Relaxed crystal structures

Mg2Al2Se4S (P-3m1), relaxed in r2SCAN:
{"group": "P-3m1", "cell": {"a": 3.844, "c": 16.198}, "sites": [["Mg", "2d", "1/3", "2/3", 0.0918], ["Al", "2d", "1/3", "2/3", 0.6783], ["Se", "2d", "1/3", "2/3", 0.3877], ["Se", "2d", "1/3", "2/3", 0.8194], ["S", "1a", 0, 0, 0]]}
